Relaxed structures from a DFT study of the etch step SF4(g) → F (on 1 Ti) + SF3 (on 1 O and 1 Ti) (SF4 breaking its S-F bond) on bare tetragonal SrTiO3(001), TiO2-ended

They can include metastable forms and reference structures, such as a clean host or a free molecule. Learned potentials proposed many of the starting structures, and made any amorphous part.

A slab (F4O64SSr16Ti24), relaxed in r2SCAN+rVV10 with the first 40 atoms held:
109
Lattice="11.0046 0 0 0 11.0046 0 0 0 25" pbc="T T F"
O 1.368 1.44 6.019
O 4.113 1.425 6.011
O 6.871 1.44 6.019
O 9.615 1.425 6.011
O 1.376 4.192 6.007
O 4.133 4.176 6
O 6.878 4.192 6.007
O 9.636 4.176 6
O 1.368 6.943 6.019
O 4.113 6.928 6.011
O 6.871 6.943 6.019
O 9.615 6.928 6.011
O 1.376 9.694 6.007
O 4.133 9.679 6
O 6.878 9.694 6.007
O 9.636 9.679 6
Ti 2.747 2.672 6.094
Ti 8.249 2.672 6.094
Ti 5.495 5.42 6.092
Ti 10.997 5.42 6.092
Ti 2.747 8.175 6.094
Ti 8.249 8.175 6.094
Ti 5.495 10.922 6.092
Ti 10.997 10.922 6.092
Sr -0.001 2.709 7.84
Sr 5.502 2.709 7.84
Sr 2.739 5.46 7.839
Sr 8.241 5.46 7.839
Sr -0.001 8.211 7.84
Sr 5.502 8.211 7.84
Sr 2.739 10.963 7.839
Sr 8.241 10.963 7.839
O 5.492 0.015 7.94
O 10.994 0.015 7.94
O 2.755 2.787 7.94
O 8.258 2.787 7.94
O 5.492 5.518 7.94
O 10.994 5.518 7.94
O 2.755 8.29 7.94
O 8.258 8.29 7.94
O 4.02 4.271 9.84
O 9.515 9.762 9.848
O 6.982 1.305 9.887
O 4.244 1.497 9.894
O 9.734 1.506 9.877
Ti 8.251 2.683 9.885
O 1.265 4.056 9.908
O 6.779 4.058 9.91
O 9.52 4.259 9.891
Ti 5.467 5.42 9.91
Ti 10.986 5.427 9.887
O 1.477 6.805 9.901
O 4.233 7.015 9.906
O 9.725 7.01 9.883
Ti 2.748 8.181 9.89
Ti 8.249 8.198 9.883
O 1.27 9.557 9.884
O 6.778 9.557 9.889
O 4.024 9.758 9.898
Ti 10.981 10.932 9.883
Ti 5.467 10.953 9.882
O 1.471 1.305 9.981
Ti 2.758 2.702 9.997
O 6.97 6.811 9.964
O 8.295 2.73 11.837
O 10.984 5.516 11.841
O 2.752 8.285 11.841
O 8.327 8.321 11.848
O 10.91 10.916 11.843
O 5.526 10.991 11.842
Sr 8.202 0.009 11.885
Sr 5.474 2.728 11.947
Sr 10.989 2.739 11.917
O 2.888 2.857 11.865
O 5.397 5.386 11.894
Sr 2.718 5.469 11.95
Sr 8.252 5.476 11.899
Sr 10.999 8.213 11.906
Sr 5.476 8.292 11.891
Sr 2.729 10.99 11.918
O 1.347 1.333 13.595
Ti 5.403 0.013 13.691
O 4.15 1.366 13.709
Ti 8.169 2.753 13.683
O 1.436 4.099 13.702
O 6.933 4.11 13.699
Ti 10.916 5.488 13.692
Ti 5.572 5.691 13.734
O 4.174 6.869 13.721
O 6.918 6.885 13.683
Ti 2.658 8.26 13.688
Ti 8.259 8.347 13.678
Ti 10.897 10.985 13.675
O 9.654 1.313 13.784
O 6.908 1.378 13.764
O 9.693 4.089 13.774
O 9.652 6.831 13.772
O 1.421 6.874 13.754
O 1.425 9.627 13.773
O 4.188 9.623 13.773
O 6.946 9.612 13.77
O 9.686 9.562 13.86
Ti 2.535 2.63 13.955
O 4.235 4.157 14.416
F 2.545 2.501 15.77
F 5.566 5.366 15.855
S 4.408 4.123 16.034
F 3.162 5.068 16.241
F 4.72 4.405 17.705
